Relaxed crystal structures

(O2)Al2F8 (Immm), relaxed in r2SCAN+rVV10:
{"group": "Immm", "cell": {"a": 3.603, "b": 8.265, "c": 8.318}, "sites": [["Al", "4i", 0, 0, 0.331], ["O", "4e", 0.3447, 0, 0], ["F", "4h", 0, 0.141, 0.5], ["F", "4j", 0.5, 0, 0.328], ["F", "8l", 0, 0.1491, 0.1746]]}

(O2)Al2F8 (C2), relaxed in r2SCAN+rVV10:
{"group": "C2", "cell": {"a": 12.202, "b": 4.996, "c": 5.005, "beta": 94.3}, "sites": [["Al", "4c", 0.2492, 0, 0.252], ["O", "4c", 0.0464, 0.2991, 0.0077], ["F", "4c", 0.1018, 0.9908, 0.2298], ["F", "4c", 0.1025, 0.5135, 0.7206], ["F", "4c", 0.2466, 0.2007, 0.9497], ["F", "4c", 0.2488, 0.3008, 0.4492]]}

(O2)Al2F8 (I41), relaxed in r2SCAN+rVV10:
{"group": "I4_1", "cell": {"a": 7.024, "c": 9.813}, "sites": [["Al", "8b", 0.001, 0.2507, 0.625], ["F", "4a", 0, 0, 0.6832], ["F", "4a", 0, 0, 0.3198], ["F", "8b", 0.1832, 0.1824, 0.5009], ["F", "8b", 0.8243, 0.1766, 0.5], ["F", "8b", -0.027, 0.2001, 0.097], ["O", "8b", 0.0477, 0.0702, 0.9793]]}

(O2)Al2F8 (P-1), relaxed in r2SCAN+rVV10:
{"group": "P-1", "cell": {"a": 4.83, "b": 5.014, "c": 34.934, "alpha": 89.49, "beta": 88.78, "gamma": 90.09}, "sites": [["Al", "2i", 0.2425, 0.2289, 0.0497], ["Al", "2i", 0.7425, 0.729, 0.0496], ["Al", "2i", 0.2278, 0.1871, 0.149], ["Al", "2i", 0.7279, 0.6867, 0.1489], ["Al", "2i", 0.2121, 0.1438, 0.2486], ["Al", "2i", 0.7168, 0.6437, 0.248], ["F", "2i", 0.3477, 0.2507, 0], ["F", "2i", 0.443, 0.523, 0.0594], ["F", "2i", 0.9459, 0.4349, 0.0401], ["F", "2i", 0.042, 0.935, 0.0399], ["F", "2i", 0.5391, 0.0229, 0.0593], ["F", "2i", 0.1376, 0.2068, 0.0993], ["F", "2i", 0.8327, 0.709, 0.0993], ["F", "2i", 0.928, 0.981, 0.1588], ["F", "2i", 0.431, 0.8929, 0.1396], ["F", "2i", 0.5274, 0.3927, 0.1391], ["F", "2i", 0.0246, 0.4812, 0.1585], ["F", "2i", 0.3169, 0.1698, 0.1988], ["F", "2i", 0.6234, 0.662, 0.1985], ["F", "2i", 0.4162, 0.4386, 0.2584], ["F", "2i", 0.9152, 0.3483, 0.2391], ["F", "2i", 0.016, 0.8488, 0.2375], ["F", "2i", 0.5146, 0.9394, 0.2568], ["F", "2i", 0.1258, 0.1182, 0.2981], ["F", "2i", 0.8064, 0.6294, 0.2979], ["O", "2i", 0.6175, -0.0769, 0.3285], ["O", "2i", 0.7147, 0.1287, 0.3231], ["F", "2i", 0.1317, 0.8395, 0.3683], ["F", "2i", 0.1225, 0.3377, 0.4169], ["O", "2i", 0.0684, 0.3919, 0.3726], ["O", "2i", 0.2345, 0.5452, 0.3603], ["F", "2i", 0.6159, 0.0825, 0.3996], ["F", "2i", 0.5088, -0.2492, 0.4731], ["O", "2i", 0.7272, 0.9769, 0.4611], ["O", "2i", 0.6146, 0.1492, 0.4443], ["F", "2i", 0.0265, 0.4728, 0.4805]]}

(O2)Al2F7 (P-1), relaxed in r2SCAN+rVV10:
{"group": "P-1", "cell": {"a": 5.049, "b": 4.909, "c": 9.847, "alpha": 84.42, "beta": 86.89, "gamma": 89.9}, "sites": [["Al", "2i", 0.2428, 0.2144, 0.1786], ["Al", "2i", 0.7425, 0.716, 0.182], ["F", "2i", 0.2501, 0.3176, -0.0012], ["F", "2i", 0.4438, 0.5071, 0.2029], ["F", "2i", 0.9458, 0.4126, 0.2018], ["F", "2i", 0.0416, 0.9217, 0.1564], ["F", "2i", 0.54, 0.0174, 0.1551], ["F", "2i", 0.2349, 0.1323, 0.3611], ["F", "2i", 0.7314, 0.7341, 0.3602], ["O", "2i", 0.7083, 0.2929, 0.4525], ["O", "2i", 0.7852, 0.2637, 0.56]]}

(O2)Al2F8 (P-1), relaxed in r2SCAN+rVV10:
{"group": "P-1", "cell": {"a": 4.976, "b": 5.022, "c": 10.847, "alpha": 94.42, "beta": 83.66, "gamma": 91.14}, "sites": [["Al", "2i", 0.2047, 0.2874, 0.1637], ["Al", "2i", 0.7017, 0.785, 0.1636], ["F", "2i", 0.1937, 0.2064, 0], ["F", "2i", 0.4217, 0.5697, 0.1277], ["F", "2i", 0.4962, 0.077, 0.1595], ["F", "2i", 0.9109, 0.4955, 0.1671], ["F", "2i", 0.9826, 1.0049, 0.196], ["F", "2i", 0.2098, 0.37, 0.3268], ["F", "2i", 0.5975, 0.7761, 0.326], ["O", "2i", 0.5517, 0.2617, 0.4045], ["O", "2i", 0.7166, 0.4242, 0.4037], ["F", "2i", -0.0812, 0.9344, 0.4568]]}

(O2)Al2F8 (Pm), relaxed in r2SCAN+rVV10:
{"group": "Pm", "cell": {"a": 6.976, "b": 20.103, "c": 6.949, "beta": 120.02}, "sites": [["Al", "2c", 0.4901, 0.1625, -0.0046], ["Al", "2c", -0.0077, 0.1626, 0.4986], ["Al", "2c", 0.49, 0.1617, 0.4913], ["Al", "2c", 0.5, 0.3379, 0], ["Al", "2c", 0.0005, 0.3378, 0.5039], ["Al", "2c", 0.5027, 0.3388, 0.5023], ["F", "2c", 0.4429, 0.074, -0.0216], ["F", "2c", 0.0063, 0.0766, 0.5647], ["F", "2c", 0.5135, 0.0752, 0.4652], ["F", "2c", 0.5482, 0.25, 0.0138], ["F", "2c", -0.011, 0.2503, 0.4439], ["F", "2c", 0.4654, 0.2503, 0.5167], ["F", "2c", 0.4508, 0.4268, -0.0189], ["F", "2c", 0.0112, 0.424, 0.5665], ["F", "2c", 0.5319, 0.4255, 0.4818], ["F", "2c", 0.2009, 0.1522, 0.4166], ["F", "2c", 0.5701, 0.1529, 0.7846], ["F", "2c", 0.2077, 0.1778, 0.7826], ["F", "2c", 0.7766, 0.1742, 0.5674], ["F", "2c", 0.4074, 0.1717, 0.2012], ["F", "2c", 0.7762, 0.1484, 0.211], ["F", "2c", 0.2125, 0.3495, 0.4261], ["F", "2c", 0.5827, 0.3461, 0.7933], ["F", "2c", 0.217, 0.3235, 0.7871], ["F", "2c", 0.7887, 0.3248, 0.5788], ["F", "2c", 0.4215, 0.3309, 0.2104], ["F", "2c", 0.7858, 0.3513, 0.2156], ["O", "2c", 0.3151, 0.0284, 0.58], ["O", "2c", 0.7279, 0.0283, 0.2945], ["O", "2c", 0.185, 0.0285, 0.0096], ["O", "2c", 0.3295, 0.4716, 0.5903], ["O", "2c", 0.7338, 0.4717, 0.2948], ["O", "2c", 0.1759, 0.4715, -0.0069], ["F", "2c", 0.7876, 0.0348, 0.9165], ["F", "2c", 0.0733, 0.2719, 0.0605], ["F", "2c", 0.9089, 0.223, -0.033]]}

(O2)Al2F8 (P21), relaxed in r2SCAN+rVV10:
{"group": "P2_1", "cell": {"a": 4.913, "b": 5.002, "c": 22.043, "beta": 93.37}, "sites": [["Al", "2a", 0.1814, -0.0262, 0.2597], ["Al", "2a", 0.2281, 0, 0.4199], ["Al", "2a", 0.2709, 0.0011, 0.5792], ["Al", "2a", 0.3165, 0.9735, 0.7381], ["O", "2a", 0.0805, 0.0879, 0.9322], ["O", "2a", 0.1019, 0.4521, 0.0869], ["O", "2a", 0.3619, 0.4918, 0.8741], ["O", "2a", 0.4952, 0.6384, 0.8489], ["F", "2a", 0.0194, 0.2933, 0.4071], ["F", "2a", 0.0148, 0.1752, 0.729], ["F", "2a", 0.0699, 0.2936, 0.5922], ["F", "2a", 0.1054, 0.9718, 0.18], ["F", "2a", 0.1147, 0.6739, 0.7254], ["F", "2a", 0.153, 0.0249, 1.0011], ["F", "2a", 0.1683, 0.014, 0.4997], ["F", "2a", 0.2827, -0.0204, 0.3402], ["F", "2a", 0.27, 0.9454, 0.8185], ["F", "2a", 0.3457, 0.5694, 0.9426], ["F", "2a", 0.386, 0.5965, 0.0755], ["F", "2a", 0.371, -0.0061, 0.6587], ["F", "2a", 0.3784, 0.2759, 0.2524], ["F", "2a", 0.438, 0.7085, 0.4338], ["F", "2a", 0.4823, 0.7722, 0.2481], ["F", "2a", 0.4745, 0.7083, 0.5675]]}
